Relaxed structures: P4/nmm Ba2OTe(001) on P21/m ZrSe3(001)

5 cells of Ba2OTe(001) on 6 of ZrSe3(001), with [2-10] along [100]; the film is strained by +0.1% and −3.9% in the plane and +0.9% along its normal. The learned potential PET-MAD placed the film on the substrate, for up to three pairs of terminations. DFT then relaxed up to 6 Å on each side of the interface, with the rest of the substrate held and the rest of the film rigid, and the same atoms of each slab alone.

The interface (40 Ba, 20 O, 108 Se, 20 Te and 36 Zr atoms), relaxed in r2SCAN+rVV10:
224
Lattice="0 10.8353 0 -11.283 0 0 0 0 60.48" pbc="T T F"
Se -10.35 2.155 7.609
Se -6.589 2.155 7.609
Se -2.828 2.155 7.609
Se -10.341 5.233 7.585
Se -6.58 5.233 7.585
Se -2.819 5.233 7.585
Se -10.35 7.573 7.609
Se -6.589 7.573 7.609
Se -2.828 7.573 7.609
Se -10.341 10.65 7.585
Se -6.58 10.65 7.585
Se -2.819 10.65 7.585
Zr -8.465 0.978 9.23
Zr -4.704 0.978 9.23
Zr -0.943 0.978 9.23
Zr -8.465 6.396 9.23
Zr -4.704 6.396 9.23
Zr -0.943 6.396 9.23
Se -8.462 3.69 10.217
Se -4.701 3.69 10.217
Se -0.94 3.69 10.217
Se -8.462 9.107 10.217
Se -4.701 9.107 10.217
Se -0.94 9.107 10.217
Se -10.344 0.977 11.212
Se -6.583 0.977 11.212
Se -2.822 0.977 11.212
Se -10.344 6.395 11.212
Se -6.583 6.395 11.212
Se -2.822 6.395 11.212
Zr -10.343 3.688 12.199
Zr -6.582 3.688 12.199
Zr -2.821 3.688 12.199
Zr -10.343 9.106 12.199
Zr -6.582 9.106 12.199
Zr -2.821 9.106 12.199
Se -8.462 2.49 13.803
Se -4.701 2.49 13.803
Se -0.94 2.49 13.803
Se -8.462 7.908 13.803
Se -4.701 7.908 13.803
Se -0.94 7.908 13.803
Se -8.462 4.844 13.86
Se -4.701 4.844 13.86
Se -0.94 4.844 13.86
Se -8.462 10.261 13.86
Se -4.701 10.261 13.86
Se -0.94 10.261 13.86
Se -10.343 1.056 17.04
Se -6.582 1.056 17.04
Se -2.821 1.056 17.04
Se -10.343 6.474 17.04
Se -6.582 6.474 17.04
Se -2.821 6.474 17.04
Se -10.343 3.41 17.097
Se -6.582 3.41 17.097
Se -2.821 3.41 17.097
Se -10.343 8.828 17.097
Se -6.582 8.828 17.097
Se -2.821 8.828 17.097
Zr -8.462 2.211 18.701
Zr -4.701 2.211 18.701
Zr -0.94 2.211 18.701
Zr -8.462 7.629 18.701
Zr -4.701 7.629 18.701
Zr -0.94 7.629 18.701
Se -8.462 4.924 19.674
Se -4.701 4.924 19.674
Se -0.94 4.924 19.674
Se -8.462 10.342 19.674
Se -4.701 10.342 19.674
Se -0.94 10.342 19.674
Se -10.343 2.209 20.69
Se -6.582 2.209 20.69
Se -2.821 2.209 20.69
Se -10.343 7.627 20.69
Se -6.582 7.627 20.69
Se -2.821 7.627 20.69
Zr -10.343 4.922 21.663
Zr -6.582 4.922 21.663
Zr -2.821 4.922 21.663
Zr -10.343 10.34 21.663
Zr -6.582 10.34 21.663
Zr -2.821 10.34 21.663
Se -8.462 0.66 23.324
Se -4.701 0.66 23.324
Se -0.94 0.66 23.324
Se -8.462 3.724 23.267
Se -4.701 3.724 23.267
Se -0.94 3.724 23.267
Se -8.462 6.078 23.324
Se -4.701 6.078 23.324
Se -0.94 6.078 23.324
Se -8.462 9.141 23.267
Se -4.701 9.141 23.267
Se -0.94 9.141 23.267
Se -10.343 2.29 26.504
Se -6.582 2.29 26.504
Se -2.821 2.29 26.504
Se -10.343 7.708 26.504
Se -6.582 7.708 26.504
Se -2.821 7.708 26.504
Se -10.343 4.644 26.561
Se -6.582 4.644 26.561
Se -2.821 4.644 26.561
Se -10.343 10.062 26.561
Se -6.582 10.062 26.561
Se -2.821 10.062 26.561
Zr -8.462 3.445 28.165
Zr -4.701 3.445 28.165
Zr -0.94 3.445 28.165
Zr -8.462 8.863 28.165
Zr -4.701 8.863 28.165
Zr -0.94 8.863 28.165
Se -8.472 0.745 29.135
Se -4.714 0.738 29.138
Se -0.95 0.737 29.143
Se -0.93 6.149 29.133
Se -8.452 6.158 29.142
Se -4.688 6.158 29.136
Se -10.343 3.445 30.158
Se -6.582 3.444 30.156
Se -2.82 3.445 30.156
Se -10.343 8.863 30.152
Se -6.58 8.861 30.154
Se -2.822 8.864 30.154
Zr -10.351 0.743 31.124
Zr -6.605 0.737 31.127
Zr -2.844 0.746 31.121
Zr -6.558 6.147 31.119
Zr -10.334 6.15 31.122
Zr -2.798 6.155 31.124
Se -8.427 7.346 32.748
Se -0.917 7.35 32.716
Se -8.487 10.375 32.718
Se -0.978 10.38 32.75
Se -8.482 1.909 32.794
Se -4.721 1.918 32.77
Se -0.958 1.918 32.774
Se -8.442 4.972 32.768
Se -4.678 4.969 32.759
Se -0.916 4.983 32.789
Se -4.685 7.322 32.771
Se -4.718 10.399 32.768
Ba -0.116 0.181 36.132
Ba -6.897 2.345 36.106
Ba -2.413 4.488 36.108
Ba -9.189 6.652 36.136
Ba -4.653 8.837 36.126
Te -3.509 1.242 36.541
Te -10.296 3.418 36.534
Te -5.798 5.592 36.541
Te -1.278 7.753 36.535
Te -8.027 9.916 36.533
O -0.135 0.166 38.546
O -6.905 2.334 38.519
O -2.403 4.5 38.521
O -9.172 6.668 38.55
O -4.653 8.835 38.545
Ba -9.16 1.254 39.425
Ba -4.655 3.417 39.425
Ba -0.147 5.579 39.426
Ba -6.91 7.75 39.433
Ba -2.396 9.919 39.432
Ba -5.78 0.167 39.511
Ba -1.268 2.334 39.51
Ba -8.04 4.499 39.511
Ba -3.526 6.667 39.511
Ba -10.295 8.835 39.526
O -3.525 1.25 40.402
O -10.295 3.417 40.402
O -5.782 5.584 40.402
O -1.268 7.751 40.402
O -8.038 9.918 40.402
Te -0.136 0.166 42.483
Te -6.906 2.333 42.483
Te -2.393 4.5 42.483
Te -9.162 6.667 42.483
Te -4.649 8.834 42.483
Ba -3.523 1.25 42.85
Ba -10.293 3.417 42.85
Ba -5.78 5.584 42.85
Ba -1.267 7.751 42.85
Ba -8.037 9.918 42.85
Ba -0.142 0.167 46.174
Ba -6.912 2.334 46.174
Ba -2.398 4.501 46.174
Ba -9.168 6.668 46.174
Ba -4.655 8.835 46.174
Te -3.524 1.25 46.543
Te -10.294 3.417 46.543
Te -5.78 5.584 46.543
Te -1.267 7.751 46.543
Te -8.037 9.918 46.543
O -0.138 0.166 48.624
O -6.908 2.333 48.624
O -2.394 4.5 48.624
O -9.164 6.667 48.624
O -4.651 8.834 48.624
Ba -9.172 1.25 49.49
Ba -4.658 3.417 49.49
Ba -0.145 5.584 49.49
Ba -6.915 7.751 49.49
Ba -2.402 9.918 49.49
Ba -5.783 0.167 49.571
Ba -1.27 2.334 49.571
Ba -8.04 4.501 49.571
Ba -3.526 6.668 49.571
Ba -10.296 8.835 49.571
O -3.518 1.255 50.462
O -10.288 3.422 50.462
O -5.775 5.589 50.462
O -1.262 7.757 50.462
O -8.032 9.924 50.462
Te -0.127 0.172 52.516
Te -6.897 2.339 52.516
Te -2.384 4.506 52.516
Te -9.153 6.673 52.516
Te -4.64 8.84 52.516
Ba -3.515 1.255 52.852
Ba -10.284 3.422 52.852
Ba -5.771 5.59 52.852
Ba -1.258 7.757 52.852
Ba -8.028 9.924 52.852

The strained slab of P4/nmm Ba2OTe(001) alone (40 Ba, 20 O and 20 Te atoms), relaxed in r2SCAN+rVV10:
80
Lattice="0 10.8353 0 -11.283 0 0 0 0 30.24" pbc="T T F"
Ba -0.13 0.168 6.779
Ba -6.902 2.335 6.777
Ba -2.389 4.501 6.779
Ba -9.159 6.67 6.777
Ba -4.646 8.835 6.779
Te -3.515 1.25 7.117
Te -10.286 3.42 7.116
Te -5.773 5.584 7.118
Te -1.259 7.752 7.119
Te -8.028 9.921 7.116
O -0.133 0.17 9.172
O -6.905 2.336 9.17
O -2.392 4.503 9.172
O -9.159 6.671 9.171
O -4.648 8.838 9.172
Ba -5.78 0.171 10.148
Ba -9.162 1.25 10.057
Ba -1.266 2.332 10.146
Ba -4.648 3.42 10.057
Ba -8.033 4.5 10.146
Ba -0.137 5.582 10.057
Ba -3.524 6.668 10.148
Ba -6.909 7.754 10.056
Ba -10.295 8.833 10.146
Ba -2.396 9.918 10.055
O -3.521 1.25 11.012
O -10.291 3.417 11.012
O -5.778 5.584 11.012
O -1.265 7.751 11.012
O -8.035 9.918 11.012
Te -0.132 0.165 13.094
Te -6.902 2.333 13.094
Te -2.389 4.5 13.094
Te -9.159 6.667 13.094
Te -4.646 8.834 13.094
Ba -3.52 1.25 13.461
Ba -10.29 3.417 13.461
Ba -5.776 5.584 13.461
Ba -1.263 7.751 13.461
Ba -8.033 9.918 13.461
Ba -0.138 0.167 16.785
Ba -6.908 2.334 16.785
Ba -2.395 4.501 16.785
Ba -9.165 6.668 16.785
Ba -4.652 8.835 16.785
Te -3.52 1.25 17.154
Te -10.29 3.417 17.154
Te -5.777 5.584 17.154
Te -1.264 7.751 17.154
Te -8.034 9.918 17.154
O -0.134 0.165 19.235
O -6.904 2.333 19.235
O -2.391 4.5 19.235
O -9.161 6.667 19.235
O -4.647 8.834 19.235
Ba -9.168 1.25 20.101
Ba -4.655 3.417 20.101
Ba -0.142 5.584 20.101
Ba -6.912 7.751 20.101
Ba -2.398 9.918 20.101
Ba -5.779 0.167 20.182
Ba -1.266 2.334 20.182
Ba -8.036 4.501 20.182
Ba -3.523 6.668 20.182
Ba -10.293 8.835 20.182
O -3.515 1.255 21.073
O -10.285 3.422 21.073
O -5.772 5.589 21.073
O -1.258 7.756 21.073
O -8.028 9.923 21.073
Te -0.123 0.171 23.126
Te -6.893 2.338 23.126
Te -2.38 4.506 23.126
Te -9.15 6.673 23.126
Te -4.637 8.84 23.126
Ba -3.511 1.255 23.463
Ba -10.281 3.422 23.463
Ba -5.768 5.589 23.463
Ba -1.255 7.756 23.463
Ba -8.024 9.924 23.463
